Relaxed structures from a DFT study of Cl at the coincidence interface of Ir(111) with bcc Ta(110)

They can include metastable forms and reference structures, such as a clean host or a free molecule. Learned potentials proposed many of the starting structures, and made any amorphous part.

A slab (ClIr72Ta40), relaxed in r2SCAN with the first 22 atoms held:
113
Lattice="-4.078 7.0634 0 -6.7967 -7.0634 0 0 0 33.3" pbc="T T F"
Ta -5.884 -4.932 13.444
Ta -3.513 -3.5 13.44
Ta -6.576 -2.019 13.402
Ta -9.434 -0.747 13.437
Ta -3.997 -0.747 13.437
Ta -7.019 0.836 13.43
Ta -1.581 0.836 13.43
Ta -4.524 2.131 13.444
Ta -2.153 3.563 13.44
Ta -5.216 5.044 13.402
Ir -7.077 -4.745 15.714
Ir -8.327 -2.372 15.716
Ir -5.56 -2.445 15.664
Ir -2.89 -2.372 15.716
Ir -2.92 2.25 15.705
Ir -8.357 2.25 15.705
Ir -5.717 2.318 15.714
Ir -4.201 4.618 15.664
Ir -7.022 -0.145 15.756
Ir -1.585 -0.145 15.756
Ir -9.772 0.006 15.806
Ir -4.335 0.006 15.806
Ta -7.439 -4.192 6.504
Ta -4.983 -2.78 6.501
Ta -7.978 -1.366 6.505
Ta -2.541 -1.366 6.506
Ta -5.534 0.045 6.504
Ta -0.096 0.045 6.504
Ta -8.524 1.455 6.51
Ta -3.087 1.455 6.51
Ta -6.079 2.871 6.504
Ta -3.624 4.283 6.501
Ta -3.495 -3.487 8.745
Ta -2.135 3.576 8.744
Ta -5.938 -4.899 8.756
Ta -6.486 -2.076 8.752
Ta -9.477 -0.66 8.752
Ta -4.04 -0.66 8.752
Ta -7.023 0.752 8.755
Ta -1.586 0.751 8.755
Ta -4.579 2.165 8.756
Ta -5.127 4.987 8.752
Ta -7.417 -4.2 11.081
Ta -5.003 -2.776 11.066
Ta -7.987 -1.364 11.079
Ta -2.55 -1.364 11.079
Ta -5.526 0.041 11.102
Ta -0.089 0.041 11.102
Ta -8.524 1.462 11.088
Ta -3.086 1.462 11.088
Ta -6.057 2.864 11.082
Ta -3.643 4.287 11.066
Ir -5.675 -5.523 18.01
Ir -6.999 -3.19 17.967
Ir -4.27 -3.219 17.99
Ir -5.648 -0.863 17.995
Ir -8.398 -0.829 18.008
Ir -2.961 -0.825 18.013
Ir -7.021 1.488 17.994
Ir -4.316 1.539 18.008
Ir -1.584 1.488 17.993
Ir -2.912 3.841 17.994
Ir -5.638 3.871 17.969
Ir -4.286 6.203 17.994
Ir -7.016 -6.341 20.203
Ir -8.36 -3.982 20.209
Ir -5.649 -3.974 20.208
Ir -9.732 -1.635 20.204
Ir -7.016 -1.63 20.21
Ir -4.296 -1.637 20.206
Ir -1.577 -1.63 20.208
Ir -8.38 0.728 20.206
Ir -5.66 0.721 20.204
Ir -2.94 0.724 20.203
Ir -7.005 3.078 20.206
Ir -4.29 3.096 20.199
Ir -7.018 -4.766 22.43
Ir -8.373 -2.421 22.439
Ir -5.651 -2.415 22.429
Ir -2.933 -2.417 22.433
Ir -9.73 -0.059 22.425
Ir -7.009 -0.054 22.434
Ir -4.292 -0.055 22.432
Ir -1.576 -0.055 22.436
Ir -8.366 2.295 22.433
Ir -5.644 2.299 22.42
Ir -2.938 2.292 22.415
Ir -4.29 4.644 22.437
Ir -5.653 -5.556 24.631
Ir -7.009 -3.198 24.632
Ir -4.292 -3.199 24.634
Ir -8.374 -0.842 24.632
Ir -5.654 -0.844 24.633
Ir -2.934 -0.843 24.632
Ir -4.291 1.514 24.625
Ir -5.653 3.861 24.63
Ir -4.29 6.221 24.635
Ir -7.033 1.496 24.673
Ir -1.555 1.498 24.67
Ir -2.933 3.888 24.673
Ir -7.057 -6.308 26.836
Ir -8.373 -3.984 26.811
Ir -5.651 -3.946 26.801
Ir -9.731 -1.683 26.837
Ir -1.61 -1.65 26.798
Ir -6.983 -1.646 26.801
Ir -4.292 -1.62 26.81
Ir -5.639 0.728 26.808
Ir -2.947 0.722 26.807
Ir -8.329 0.75 26.833
Ir -7.005 3.087 26.809
Ir -4.304 3.07 26.806
Cl -9.73 -0.064 28.721
